Relaxed surfaces of CaNi9Al9 (R3m)

Miller indices refer to the conventional cell with roughly a = 4.0 Å, c = 53.5 Å. A slab's termination, or an adsorbate's site, needn't be the most stable one. Unless it was free, the lattice is the bulk crystal's, which may come from another functional.

A (0001) slab (9 Al, 1 Ca and 9 Ni atoms), relaxed in r2SCAN with the first 8 atoms held:
19
Lattice="4.0496 0 0 -2.0248 3.507 0 0 0 30.5596" pbc="T T F"
Ni 0 2.338 12.328
Al 0 0 13.166
Ni 2.025 1.169 14.025
Al 0 2.338 14.821
Ni 0 0 15.655
Al 2.025 1.169 16.495
Ni 0 2.338 17.292
Al 0 0 18.132
Ca 0 0 7.56
Ni 2.025 1.169 9.216
Al 0 2.338 9.797
Ni 0 0 10.693
Al 2.025 1.169 11.562
Ni 2.025 1.169 18.975
Al 0 2.338 19.776
Ni 0 0 20.605
Al 2.025 1.169 21.52
Ni 0 2.338 22.192
Al 0 0 23.035
